Relaxed structures: Cu2SiS2Se

In Cu2SiS2Se, every Cu atom was replaced by Li, Ag or Au. Each began in the structure of Cu2SiS2Se, and the atoms and the lattice relaxed within its symmetry.

Cu2SiS2Se (Imm2), relaxed in PBEsol (VASP):
{"group": "Imm2", "cell": {"a": 3.74, "b": 10.983, "c": 5.313}, "sites": [["Cu", "4d", 0, 0.3258, 0.9987], ["S", "4d", 0, 0.1652, 0.2657], ["Se", "2b", 0, 0.5, 0.282], ["Si", "2a", 0, 0, 0.0607]]}

Li2SiS2Se (Imm2), relaxed in r2SCAN (VASP):
{"group": "Imm2", "cell": {"a": 3.718, "b": 11.466, "c": 5.754}, "sites": [["Li", "4d", 0, 0.3275, 0.005], ["S", "4d", 0, 0.1548, 0.2481], ["Se", "2b", 0, 0.5, 0.3033], ["Si", "2a", 0, 0, 0.0619]]}

Ag2SiS2Se (Imm2), relaxed in r2SCAN (VASP):
{"group": "Imm2", "cell": {"a": 3.779, "b": 11.7, "c": 6.104}, "sites": [["Ag", "4d", 0, 0.333, 0.0131], ["S", "4d", 0, 0.1519, 0.2354], ["Se", "2b", 0, 0.5, 0.3156], ["Si", "2a", 0, 0, 0.0589]]}

Au2SiS2Se (Imm2), unstable to distortion according to a learned potential, relaxed in r2SCAN (VASP) (doubtful: it relaxed to a cell whose proportions differ from the given one's by over 8%):
{"group": "Imm2", "cell": {"a": 3.754, "b": 11.877, "c": 6.148}, "sites": [["Au", "4d", 0, 0.2874, 0.9917], ["S", "4d", 0, 0.1465, 0.2554], ["Se", "2b", 0, 0.5, 0.3216], ["Si", "2a", 0, 0, 0.0557]]}
